Relaxed structures from a DFT study of Ga on Se's site in free-standing monolayer 2H-WSe2

They can include metastable forms and reference structures, such as a clean host or a free molecule. Learned potentials proposed many of the starting structures, and made any amorphous part.

A slab (GaSe71W36, net moment 1 μB), relaxed in HSE06:
108
Lattice="19.7233 0 0 -9.8616 17.0809 0 0 0 19" pbc="T T F"
Se -0.021 1.886 7.333
Se -1.662 4.764 7.438
Se -8.21 16.106 7.438
Se 3.262 1.916 7.478
Se 6.565 1.905 7.525
Se 9.859 1.904 7.536
Se 13.151 1.905 7.521
Se 16.44 1.913 7.464
Se 1.647 4.714 7.478
Se 4.925 4.741 7.527
Se 8.211 4.744 7.542
Se 11.498 4.745 7.536
Se 14.782 4.75 7.509
Se -3.294 7.599 7.508
Se 0.004 7.603 7.496
Se 3.289 7.579 7.525
Se 6.571 7.586 7.542
Se 9.855 7.588 7.541
Se 13.143 7.592 7.528
Se -4.932 10.438 7.521
Se -1.64 10.444 7.515
Se 1.652 10.442 7.523
Se 4.935 10.433 7.536
Se 8.215 10.432 7.536
Se 11.503 10.432 7.528
Se -6.571 13.275 7.508
Se -3.28 13.285 7.515
Se 0.008 13.29 7.523
Se 3.295 13.287 7.527
Se 6.582 13.283 7.521
Se 9.861 13.274 7.509
Se -4.919 16.129 7.496
Se -1.637 16.137 7.523
Se 1.65 16.138 7.527
Se 4.94 16.137 7.511
Se 8.233 16.127 7.464
W 3.261 -0.001 9.123
W 16.476 0.023 9.135
W 0.062 0.065 9.051
W 1.51 2.77 9.081
W -1.556 2.868 9.05
W -0.014 5.671 9.123
W 6.567 0.001 9.175
W 9.865 0.002 9.19
W 13.165 0.007 9.179
W 4.896 2.842 9.175
W 8.207 2.844 9.197
W 11.512 2.847 9.194
W 14.816 2.855 9.16
W -3.278 5.686 9.154
W 3.266 5.666 9.175
W 6.562 5.686 9.201
W 9.857 5.691 9.203
W 13.152 5.694 9.187
W -4.929 8.539 9.182
W -1.643 8.537 9.166
W 1.641 8.533 9.175
W 4.923 8.532 9.197
W 8.214 8.538 9.203
W 11.504 8.54 9.195
W -6.574 11.389 9.182
W -3.285 11.388 9.178
W 0.003 11.387 9.181
W 3.291 11.389 9.19
W 6.578 11.393 9.194
W 9.864 11.389 9.187
W -8.22 14.246 9.154
W -4.933 14.236 9.166
W -1.642 14.236 9.181
W 1.652 14.239 9.187
W 4.946 14.244 9.18
W 8.237 14.25 9.16
Se 3.171 1.878 10.785
Se 6.54 1.891 10.843
Se 13.184 1.903 10.839
Se 16.55 1.924 10.773
Se -1.605 4.696 10.791
Se 1.568 4.653 10.785
Se 4.899 4.726 10.848
Se 14.814 4.741 10.83
Se -3.275 7.575 10.828
Se -0.004 7.559 10.813
Se 3.265 7.565 10.843
Se -4.927 10.44 10.842
Se -1.641 10.431 10.836
Se 1.642 10.431 10.842
Se -6.582 13.303 10.828
Se -3.293 13.291 10.836
Se 0.003 13.287 10.843
Se 3.301 13.295 10.846
Se 6.597 13.313 10.839
Se 9.869 13.306 10.83
Se -4.961 16.144 10.813
Se -1.651 16.134 10.842
Se 1.66 16.139 10.846
Se -8.241 16.189 10.791
Se 4.977 16.159 10.821
Se 8.297 16.218 10.773
Se 9.862 1.897 10.854
Se 8.208 4.738 10.862
Se 11.513 4.743 10.856
Se 6.564 7.586 10.862
Se 9.862 7.591 10.862
Se 13.157 7.591 10.851
Se 4.931 10.439 10.854
Se 8.22 10.446 10.856
Se 11.509 10.445 10.851
Ga -0.06 1.863 11.667

A slab (GaSe71W36, charge -1), relaxed in r2SCAN+rVV10:
108
Lattice="19.7951 0 0 -9.8975 17.143 0 0 0 19" pbc="T T F"
Se 3.343 1.889 7.818
Se 6.615 1.9 7.846
Se 13.18 1.901 7.844
Se 16.452 1.889 7.815
Se -1.657 4.807 7.815
Se 1.657 4.807 7.816
Se -3.303 7.635 7.843
Se 0 7.632 7.85
Se 3.304 7.635 7.843
Se -1.648 10.483 7.849
Se 1.649 10.483 7.849
Se -6.586 13.321 7.845
Se 3.294 13.331 7.849
Se 6.588 13.321 7.843
Se -8.212 16.162 7.818
Se 8.213 16.162 7.817
Se 9.898 1.902 7.855
Se 4.953 4.763 7.854
Se 8.251 4.761 7.852
Se 11.545 4.761 7.852
Se 14.843 4.764 7.853
Se 6.6 7.62 7.851
Se 9.898 7.619 7.855
Se 13.196 7.621 7.851
Se -4.946 10.478 7.854
Se 4.947 10.477 7.853
Se 8.248 10.474 7.851
Se 11.549 10.474 7.851
Se -3.293 13.331 7.851
Se 0 13.334 7.854
Se 9.899 13.33 7.852
Se -4.938 16.184 7.853
Se -1.645 16.187 7.851
Se 1.644 16.187 7.85
Se 4.938 16.184 7.851
Se 0.001 1.904 7.964
W 6.611 -0.001 9.516
W 13.184 -0.001 9.514
W 4.966 2.841 9.507
W 14.829 2.841 9.504
W 1.769 2.926 9.486
W 8.251 2.856 9.519
W 11.545 2.856 9.518
W 18.026 2.925 9.483
W -3.294 5.738 9.504
W 0 5.721 9.504
W 3.295 5.737 9.504
W 6.604 5.717 9.515
W 9.898 5.712 9.518
W 13.192 5.718 9.514
W -4.949 8.574 9.517
W -1.654 8.583 9.513
W 1.656 8.582 9.512
W 4.95 8.574 9.516
W 8.247 8.572 9.517
W 11.549 8.572 9.517
W -6.596 11.427 9.517
W -3.294 11.431 9.518
W 0.001 11.429 9.517
W 3.296 11.431 9.517
W 6.597 11.427 9.516
W 9.898 11.423 9.514
W -8.225 14.279 9.506
W -4.942 14.275 9.515
W -1.648 14.285 9.519
W 1.649 14.285 9.518
W 4.943 14.275 9.513
W 8.227 14.278 9.505
W 9.898 17.005 9.486
W -6.592 17.14 9.507
W 0 17.138 9.519
W 6.592 17.14 9.504
Ga -0.001 1.905 10.909
Se 3.31 1.9 11.183
Se 6.604 1.902 11.184
Se 9.899 1.903 11.182
Se 13.192 1.901 11.182
Se 16.485 1.901 11.18
Se -1.651 4.774 11.179
Se 1.651 4.775 11.18
Se 4.947 4.761 11.165
Se 8.248 4.762 11.182
Se 11.548 4.762 11.182
Se 14.849 4.761 11.164
Se -3.298 7.625 11.181
Se 0 7.624 11.169
Se 3.3 7.625 11.181
Se 6.598 7.619 11.181
Se 9.898 7.619 11.18
Se 13.198 7.619 11.181
Se -4.946 10.477 11.181
Se -1.647 10.478 11.183
Se 1.649 10.478 11.183
Se 4.947 10.477 11.18
Se 8.248 10.477 11.181
Se 11.547 10.477 11.182
Se -6.593 13.329 11.183
Se -3.296 13.332 11.185
Se 0.001 13.333 11.182
Se 3.297 13.333 11.183
Se 6.594 13.33 11.181
Se 9.898 13.336 11.165
Se -8.238 16.184 11.182
Se -4.945 16.188 11.171
Se -1.647 16.188 11.185
Se 1.649 16.188 11.184
Se 4.945 16.188 11.169
Se 8.238 16.182 11.18

A slab (GaSe71W36, charge -1, net moment 2 μB), relaxed in r2SCAN+rVV10:
108
Lattice="19.7951 0 0 -9.8975 17.143 0 0 0 19" pbc="T T F"
Se -0.001 1.89 7.767
Se 3.288 1.901 7.784
Se 6.593 1.904 7.81
Se 9.898 1.905 7.82
Se 13.203 1.904 7.81
Se 16.507 1.903 7.784
Se -1.652 4.793 7.754
Se 1.65 4.789 7.756
Se 4.943 4.757 7.807
Se 8.245 4.756 7.817
Se 11.549 4.756 7.817
Se 14.85 4.758 7.806
Se -3.301 7.628 7.798
Se 0 7.641 7.789
Se 3.301 7.626 7.8
Se 6.596 7.613 7.811
Se 9.897 7.611 7.815
Se 13.198 7.614 7.81
Se -4.946 10.475 7.806
Se -1.649 10.488 7.801
Se 1.651 10.487 7.802
Se 4.947 10.475 7.808
Se 8.245 10.467 7.807
Se 11.55 10.467 7.806
Se -6.59 13.323 7.797
Se -3.295 13.337 7.805
Se 0.001 13.341 7.81
Se 3.298 13.337 7.807
Se 6.592 13.324 7.799
Se 9.898 13.319 7.793
Se -8.226 16.163 7.759
Se -4.948 16.191 7.803
Se -1.648 16.194 7.813
Se 1.651 16.195 7.813
Se 4.951 16.193 7.805
Se 8.231 16.166 7.763
W -1.607 2.906 9.411
W 1.604 2.897 9.411
W -0.003 5.722 9.438
W -8.244 14.279 9.449
W 8.246 14.28 9.45
W 9.905 17.1 9.407
W 6.594 0 9.473
W 9.898 -0.001 9.48
W 13.202 0.001 9.474
W 4.931 2.849 9.463
W 8.24 2.852 9.481
W 11.555 2.853 9.481
W 14.864 2.851 9.462
W -3.284 5.719 9.455
W 3.283 5.716 9.457
W 6.591 5.71 9.475
W 9.897 5.708 9.481
W 13.203 5.711 9.474
W -4.946 8.571 9.471
W -1.65 8.582 9.46
W 1.65 8.581 9.461
W 4.945 8.57 9.472
W 8.245 8.566 9.476
W 11.55 8.566 9.475
W -6.596 11.425 9.469
W -3.297 11.433 9.47
W 0.001 11.434 9.47
W 3.299 11.433 9.471
W 6.597 11.426 9.47
W 9.898 11.42 9.465
W -4.948 14.284 9.466
W -1.65 14.289 9.475
W 1.652 14.289 9.475
W 4.95 14.285 9.467
W -6.622 17.128 9.45
W 6.625 17.133 9.452
Se 3.224 1.907 11.101
Se 6.575 1.903 11.139
Se 9.898 1.904 11.144
Se 13.221 1.904 11.139
Se 16.57 1.913 11.102
Se 1.612 4.749 11.116
Se -1.616 4.754 11.118
Se 4.925 4.754 11.127
Se 8.24 4.758 11.143
Se 11.555 4.759 11.142
Se 14.868 4.756 11.126
Se -3.289 7.616 11.127
Se 0 7.618 11.115
Se 3.289 7.614 11.129
Se 6.591 7.615 11.139
Se 9.898 7.616 11.14
Se 13.204 7.616 11.138
Se -4.946 10.477 11.134
Se -1.648 10.478 11.132
Se 1.649 10.478 11.133
Se 4.947 10.476 11.135
Se 8.248 10.475 11.135
Se 11.548 10.475 11.134
Se -6.603 13.337 11.128
Se -3.302 13.337 11.136
Se 0.001 13.336 11.138
Se 3.305 13.337 11.137
Se 6.605 13.338 11.129
Se 9.898 13.334 11.116
Se -8.269 16.196 11.117
Se -4.968 16.195 11.124
Se -1.655 16.192 11.141
Se 1.657 16.192 11.142
Se 4.971 16.197 11.125
Se 8.276 16.199 11.115
Ga -0.008 1.832 11.246

A slab (GaSe71W36, charge -1), relaxed in HSE06:
108
Lattice="19.7233 0 0 -9.8616 17.0809 0 0 0 19" pbc="T T F"
Se 3.33 1.882 7.82
Se 6.591 1.894 7.846
Se 13.133 1.894 7.848
Se 16.393 1.882 7.823
Se -1.652 4.79 7.823
Se 1.65 4.791 7.822
Se -3.292 7.607 7.849
Se 3.291 7.608 7.847
Se -6.563 13.273 7.846
Se 6.561 13.273 7.847
Se -8.184 16.102 7.819
Se 8.181 16.103 7.821
Se 9.862 1.895 7.856
Se 4.934 4.747 7.856
Se 8.22 4.744 7.853
Se 11.503 4.744 7.854
Se 14.789 4.746 7.859
Se -0.001 7.602 7.858
Se 6.574 7.594 7.853
Se 9.861 7.592 7.856
Se 13.148 7.593 7.854
Se -4.929 10.439 7.856
Se -1.643 10.444 7.853
Se 1.642 10.444 7.853
Se 4.928 10.44 7.856
Se 8.216 10.437 7.853
Se 11.506 10.437 7.853
Se -3.282 13.283 7.852
Se 0 13.285 7.857
Se 3.281 13.283 7.853
Se 9.861 13.281 7.856
Se -4.922 16.126 7.854
Se -1.639 16.128 7.852
Se 1.639 16.128 7.853
Se 4.921 16.127 7.858
Se 0 1.898 7.963
W 6.586 0 9.512
W 13.136 0 9.515
W 4.949 2.832 9.504
W 8.221 2.846 9.515
W 11.502 2.846 9.517
W 14.774 2.832 9.508
W 1.76 2.913 9.485
W 17.965 2.913 9.487
W -3.284 5.717 9.508
W 0 5.698 9.507
W 3.283 5.717 9.505
W 6.58 5.697 9.513
W 9.861 5.692 9.515
W 13.143 5.697 9.514
W -4.932 8.544 9.517
W 4.931 8.544 9.516
W 8.216 8.541 9.515
W 11.506 8.541 9.516
W -1.65 8.551 9.515
W 1.649 8.551 9.515
W -6.573 11.385 9.516
W -3.284 11.39 9.517
W -0.001 11.388 9.518
W 3.283 11.39 9.518
W 6.571 11.385 9.516
W 9.861 11.381 9.513
W -8.196 14.226 9.504
W -4.925 14.224 9.512
W -1.643 14.234 9.517
W 1.642 14.233 9.517
W 4.924 14.224 9.515
W 8.195 14.225 9.505
W 9.861 16.947 9.485
W -6.571 17.078 9.504
W -0.001 17.076 9.517
W 6.57 17.079 9.507
Ga 0.004 1.896 10.933
Se 3.3 1.894 11.176
Se 6.58 1.895 11.177
Se 9.861 1.896 11.177
Se 13.141 1.895 11.18
Se 16.424 1.895 11.179
Se 4.93 4.743 11.16
Se 8.218 4.745 11.176
Se 11.504 4.745 11.177
Se 14.793 4.744 11.163
Se -1.647 4.757 11.18
Se 1.648 4.757 11.178
Se -3.289 7.599 11.18
Se 0 7.595 11.167
Se 3.288 7.598 11.179
Se 6.574 7.591 11.176
Se 9.861 7.592 11.175
Se 13.148 7.592 11.177
Se -4.93 10.44 11.177
Se -1.643 10.441 11.181
Se 1.642 10.441 11.181
Se 4.929 10.439 11.177
Se 8.218 10.438 11.177
Se 11.505 10.439 11.176
Se -6.569 13.281 11.177
Se -3.285 13.285 11.179
Se -0.001 13.285 11.178
Se 3.284 13.285 11.18
Se 6.568 13.281 11.178
Se 9.861 13.287 11.16
Se -8.209 16.123 11.176
Se -4.929 16.13 11.164
Se -1.643 16.13 11.179
Se 1.641 16.13 11.18
Se 4.927 16.13 11.167
Se 8.209 16.121 11.178

A slab (GaSe71W36, charge -1, net moment 2 μB), relaxed in HSE06:
108
Lattice="19.7233 0 0 -9.8616 17.0809 0 0 0 19" pbc="T T F"
Se -1.647 4.776 7.746
Se 1.645 4.773 7.747
Se -0.001 1.884 7.76
Se 3.277 1.894 7.775
Se 6.568 1.898 7.801
Se 9.862 1.899 7.811
Se 13.155 1.898 7.801
Se 16.446 1.896 7.775
Se 4.926 4.74 7.798
Se 8.215 4.739 7.808
Se 11.507 4.74 7.807
Se 14.796 4.741 7.797
Se -3.289 7.6 7.789
Se 0 7.614 7.779
Se 3.289 7.599 7.79
Se 6.572 7.586 7.802
Se 9.861 7.583 7.805
Se 13.15 7.586 7.801
Se -4.928 10.437 7.797
Se 4.929 10.437 7.798
Se 8.215 10.429 7.797
Se 11.508 10.429 7.797
Se -1.644 10.45 7.792
Se 1.645 10.45 7.793
Se -6.566 13.274 7.788
Se -3.284 13.289 7.796
Se 0.001 13.294 7.8
Se 3.286 13.29 7.797
Se 6.568 13.275 7.789
Se 9.862 13.269 7.784
Se -8.195 16.103 7.751
Se -4.931 16.133 7.795
Se -1.643 16.137 7.804
Se 1.645 16.137 7.804
Se 4.934 16.135 7.797
Se 8.199 16.106 7.753
W -1.604 2.896 9.397
W 1.603 2.889 9.397
W -3.273 5.699 9.444
W -0.002 5.704 9.426
W 3.272 5.697 9.445
W -1.644 8.551 9.448
W 1.644 8.55 9.448
W -8.214 14.226 9.437
W 8.216 14.227 9.438
W 9.867 17.034 9.394
W -6.599 17.067 9.439
W 6.601 17.071 9.44
W 6.57 0.001 9.461
W 9.862 0 9.468
W 13.154 0.002 9.461
W 4.913 2.84 9.451
W 8.211 2.843 9.469
W 11.512 2.843 9.468
W 14.809 2.842 9.451
W 6.567 5.69 9.463
W 9.861 5.688 9.468
W 13.155 5.691 9.462
W -4.928 8.54 9.458
W 4.927 8.54 9.459
W 8.215 8.535 9.463
W 11.508 8.535 9.462
W -6.573 11.384 9.456
W -3.286 11.392 9.457
W 0 11.393 9.457
W 3.287 11.392 9.458
W 6.573 11.384 9.457
W 9.862 11.378 9.453
W -4.931 14.232 9.454
W -1.644 14.237 9.462
W 1.646 14.238 9.462
W 4.932 14.233 9.455
Se 3.214 1.902 11.087
Se 6.551 1.897 11.123
Se 9.862 1.898 11.128
Se 13.172 1.898 11.123
Se 16.508 1.906 11.088
Se -1.61 4.738 11.102
Se 1.607 4.735 11.1
Se 4.908 4.738 11.111
Se 8.21 4.742 11.127
Se 11.513 4.742 11.126
Se 14.814 4.74 11.11
Se -3.277 7.589 11.112
Se 0 7.592 11.099
Se 3.277 7.587 11.112
Se 6.567 7.588 11.123
Se 9.862 7.588 11.124
Se 13.155 7.588 11.122
Se -4.928 10.439 11.118
Se -1.642 10.441 11.116
Se 1.643 10.441 11.116
Se 4.929 10.439 11.119
Se 8.218 10.437 11.118
Se 11.506 10.437 11.118
Se -6.579 13.288 11.112
Se -3.291 13.289 11.12
Se 0.001 13.288 11.121
Se 3.292 13.289 11.12
Se 6.581 13.289 11.112
Se 9.862 13.285 11.1
Se -8.24 16.135 11.101
Se -4.951 16.137 11.108
Se -1.649 16.134 11.125
Se 1.65 16.134 11.125
Se 4.953 16.139 11.108
Se 8.245 16.137 11.1
Ga -0.006 1.823 11.254

A slab (GaSe71W36, charge -1), relaxed in HSE06:
108
Lattice="19.7233 0 0 -9.8616 17.0809 0 0 0 19" pbc="T T F"
Se -0.008 1.893 7.773
Se 3.292 1.887 7.767
Se 6.574 1.896 7.803
Se 9.861 1.897 7.812
Se 13.149 1.897 7.804
Se 16.431 1.898 7.778
Se 4.921 4.739 7.807
Se 8.212 4.741 7.812
Se 11.5 4.742 7.809
Se 14.787 4.748 7.799
Se -1.655 4.785 7.754
Se 1.637 4.755 7.767
Se -3.291 7.605 7.796
Se 0.001 7.605 7.795
Se 3.286 7.592 7.804
Se 6.569 7.587 7.813
Se 9.857 7.588 7.812
Se 13.146 7.592 7.805
Se -4.928 10.439 7.804
Se -1.639 10.446 7.801
Se 1.648 10.444 7.807
Se 4.931 10.437 7.813
Se 8.214 10.434 7.81
Se 11.505 10.434 7.805
Se -6.564 13.273 7.795
Se -3.277 13.283 7.8
Se 0.008 13.288 7.808
Se 3.292 13.288 7.81
Se 6.574 13.283 7.804
Se 9.862 13.277 7.798
Se -8.188 16.1 7.753
Se -4.919 16.125 7.794
Se -1.636 16.131 7.805
Se 1.649 16.133 7.809
Se 4.94 16.136 7.808
Se 8.214 16.126 7.777
W 1.63 2.84 9.401
W -1.639 2.904 9.408
W -3.284 5.704 9.448
W -0.024 5.693 9.44
W -8.207 14.23 9.447
W -9.81 17.054 9.407
W -6.587 17.06 9.439
W 13.155 0.003 9.467
W 16.457 0.011 9.452
W 4.918 2.832 9.456
W 8.212 2.842 9.471
W 11.508 2.845 9.47
W 14.798 2.847 9.453
W 3.269 5.689 9.457
W 6.565 5.687 9.47
W 9.857 5.689 9.472
W 13.147 5.695 9.464
W -4.931 8.543 9.464
W -1.644 8.549 9.458
W 1.644 8.543 9.463
W 4.925 8.536 9.472
W 8.213 8.537 9.473
W 11.504 8.539 9.469
W -6.572 11.384 9.463
W -3.282 11.389 9.464
W 0.003 11.39 9.467
W 3.289 11.39 9.472
W 6.575 11.389 9.471
W 9.863 11.383 9.464
W -4.923 14.228 9.456
W -1.639 14.234 9.466
W 1.649 14.236 9.471
W 4.937 14.236 9.468
W 8.222 14.237 9.452
W -3.284 17.079 9.461
W 0.004 17.079 9.47
Se 3.233 1.881 11.098
Se 6.558 1.892 11.125
Se 9.862 1.897 11.13
Se 13.165 1.901 11.126
Se 16.482 1.919 11.103
Se -1.636 4.742 11.116
Se 1.603 4.706 11.099
Se 4.908 4.73 11.118
Se 8.209 4.74 11.131
Se 11.507 4.743 11.129
Se 14.801 4.745 11.113
Se -3.283 7.591 11.119
Se -0.004 7.584 11.111
Se 3.275 7.579 11.126
Se 6.567 7.585 11.132
Se 9.86 7.589 11.131
Se 13.151 7.591 11.127
Se -4.928 10.439 11.125
Se -1.641 10.438 11.126
Se 1.644 10.437 11.129
Se 4.931 10.438 11.132
Se 8.219 10.439 11.13
Se 11.507 10.439 11.127
Se -6.572 13.288 11.118
Se -3.286 13.286 11.125
Se 0.003 13.287 11.129
Se 3.295 13.29 11.132
Se 6.586 13.297 11.127
Se 9.867 13.292 11.112
Se -8.216 16.139 11.115
Se -4.939 16.132 11.109
Se -1.644 16.131 11.127
Se 1.652 16.135 11.131
Se 4.954 16.145 11.118
Se 8.261 16.16 11.103
Ga -0.085 1.846 11.247

A slab (GaSe71W36, charge -2, net moment 1 μB), relaxed in r2SCAN+rVV10:
108
Lattice="19.7951 0 0 -9.8975 17.143 0 0 0 19" pbc="T T F"
Se 0.001 1.904 7.829
Se 3.324 1.891 7.806
Se 6.607 1.9 7.84
Se 13.19 1.899 7.84
Se 16.475 1.89 7.807
Se -1.648 4.789 7.806
Se 1.648 4.787 7.808
Se 4.949 4.762 7.839
Se 8.249 4.76 7.85
Se 11.547 4.76 7.85
Se 14.847 4.761 7.839
Se -3.298 7.628 7.839
Se 0.001 7.631 7.834
Se 3.299 7.627 7.839
Se 6.598 7.62 7.85
Se 13.198 7.62 7.849
Se -4.946 10.477 7.85
Se -1.648 10.482 7.846
Se 1.649 10.482 7.846
Se 4.947 10.477 7.85
Se 8.247 10.477 7.849
Se 11.549 10.477 7.849
Se -6.59 13.329 7.839
Se -3.293 13.331 7.846
Se 0 13.333 7.85
Se 3.294 13.331 7.846
Se 6.591 13.329 7.84
Se 9.899 13.335 7.838
Se -8.224 16.181 7.808
Se -4.938 16.185 7.835
Se -1.645 16.186 7.846
Se 1.645 16.186 7.846
Se 4.939 16.185 7.835
Se 8.224 16.178 7.806
Se 9.898 1.902 7.851
Se 9.898 7.619 7.853
W 3.306 -0.001 9.486
W 4.949 2.847 9.492
W 14.847 2.846 9.491
W 1.673 2.868 9.454
W 8.248 2.853 9.513
W 11.549 2.853 9.512
W 18.126 2.871 9.453
W -3.29 5.719 9.491
W -0.001 5.721 9.485
W 3.291 5.719 9.491
W 6.597 5.713 9.509
W 9.898 5.712 9.515
W 13.199 5.713 9.508
W -4.944 8.572 9.512
W -1.648 8.578 9.505
W 1.649 8.578 9.505
W 4.945 8.572 9.512
W 8.247 8.573 9.515
W 11.549 8.572 9.515
W -6.595 11.432 9.512
W -3.295 11.43 9.513
W 0 11.43 9.513
W 3.297 11.431 9.513
W 6.596 11.431 9.512
W 9.898 11.432 9.508
W -8.237 14.292 9.491
W -4.942 14.283 9.505
W -1.647 14.285 9.514
W 1.649 14.284 9.513
W 4.943 14.283 9.505
W 8.24 14.292 9.491
W -3.294 17.138 9.506
W 0 17.139 9.514
W 3.294 17.138 9.505
W 6.595 17.139 9.485
W 9.895 17.118 9.454
Se 16.534 1.904 11.149
Se 1.631 4.731 11.149
Se -8.266 16.225 11.148
Ga 0 1.904 11.194
Se 3.264 1.905 11.151
Se 6.587 1.901 11.17
Se 9.898 1.903 11.177
Se 13.21 1.901 11.169
Se -1.63 4.731 11.15
Se 4.933 4.753 11.156
Se 8.243 4.759 11.176
Se 11.553 4.759 11.175
Se 14.863 4.752 11.155
Se -3.289 7.61 11.168
Se 0.001 7.61 11.161
Se 3.291 7.609 11.169
Se 6.594 7.616 11.175
Se 9.898 7.619 11.178
Se 13.202 7.616 11.175
Se -4.947 10.477 11.176
Se -1.648 10.474 11.176
Se 1.649 10.474 11.176
Se 4.948 10.477 11.176
Se 8.249 10.483 11.175
Se 11.547 10.482 11.175
Se -6.601 13.346 11.169
Se -3.3 13.335 11.177
Se 0.001 13.333 11.178
Se 3.301 13.335 11.177
Se 6.602 13.346 11.169
Se 9.899 13.353 11.156
Se -4.957 16.195 11.162
Se -1.651 16.19 11.177
Se 1.652 16.19 11.177
Se 4.957 16.195 11.161
Se 8.265 16.222 11.151

A slab (GaSe71W36, charge -2, net moment 1 μB), relaxed in HSE06:
108
Lattice="19.7233 0 0 -9.8616 17.0809 0 0 0 19" pbc="T T F"
Se 0 1.898 7.828
Se 3.312 1.883 7.8
Se 6.582 1.893 7.833
Se 9.861 1.895 7.843
Se 13.141 1.893 7.832
Se 16.413 1.883 7.801
Se 4.93 4.744 7.833
Se 8.218 4.743 7.842
Se 11.505 4.742 7.842
Se 14.793 4.744 7.833
Se -1.643 4.773 7.8
Se 1.642 4.773 7.801
Se -3.286 7.6 7.832
Se 0 7.602 7.83
Se 3.287 7.6 7.833
Se 6.573 7.593 7.842
Se 9.862 7.591 7.846
Se 13.151 7.593 7.842
Se -4.928 10.439 7.843
Se -1.642 10.444 7.839
Se 1.643 10.444 7.838
Se 4.929 10.44 7.842
Se 8.217 10.439 7.842
Se 11.507 10.439 7.842
Se -6.566 13.281 7.833
Se -3.282 13.283 7.839
Se 0 13.285 7.842
Se 3.282 13.283 7.838
Se 6.567 13.281 7.833
Se 9.862 13.286 7.833
Se -8.193 16.12 7.801
Se -4.922 16.127 7.83
Se -1.64 16.128 7.839
Se 1.639 16.128 7.839
Se 4.922 16.127 7.83
Se 8.193 16.119 7.8
W 1.672 2.862 9.444
W 18.053 2.864 9.443
W 9.861 17.05 9.444
W 3.291 -0.001 9.477
W 4.932 2.836 9.482
W 8.217 2.843 9.501
W 11.506 2.842 9.501
W 14.791 2.836 9.482
W -3.279 5.7 9.482
W -0.001 5.698 9.477
W 3.279 5.7 9.482
W 6.573 5.693 9.498
W 9.862 5.691 9.503
W 13.151 5.692 9.497
W -4.927 8.541 9.501
W -1.643 8.547 9.495
W 1.643 8.547 9.495
W 4.927 8.542 9.501
W 8.216 8.542 9.503
W 11.508 8.542 9.503
W -6.571 11.39 9.501
W -3.283 11.389 9.502
W 0 11.389 9.502
W 3.284 11.389 9.502
W 6.572 11.39 9.501
W 9.862 11.389 9.498
W -8.207 14.239 9.482
W -4.924 14.231 9.495
W -1.642 14.233 9.502
W 1.642 14.233 9.502
W 4.925 14.231 9.495
W 8.209 14.238 9.482
W -3.282 17.077 9.495
W 0 17.076 9.502
W 3.282 17.077 9.495
W 6.571 17.078 9.477
Se 3.254 1.899 11.139
Se 16.47 1.899 11.138
Se -1.628 4.716 11.139
Se 1.627 4.716 11.138
Se 4.915 4.736 11.142
Se 14.808 4.736 11.142
Se 0 7.582 11.147
Se 9.862 13.303 11.142
Se -4.939 16.137 11.148
Se 4.939 16.137 11.147
Se -8.235 16.162 11.138
Se 8.235 16.161 11.139
Ga 0 1.898 11.2
Se 6.563 1.894 11.156
Se 9.862 1.895 11.161
Se 13.16 1.894 11.155
Se 8.213 4.742 11.16
Se 11.51 4.742 11.16
Se -3.278 7.583 11.155
Se 3.279 7.584 11.155
Se 6.57 7.589 11.16
Se 9.862 7.591 11.162
Se 13.154 7.588 11.16
Se -4.929 10.439 11.161
Se -1.642 10.437 11.162
Se 1.643 10.437 11.162
Se 4.929 10.44 11.161
Se 8.218 10.444 11.161
Se 11.505 10.444 11.16
Se -6.577 13.296 11.156
Se -3.288 13.287 11.162
Se 0 13.285 11.164
Se 3.288 13.287 11.162
Se 6.578 13.296 11.155
Se -1.646 16.131 11.162
Se 1.645 16.131 11.162
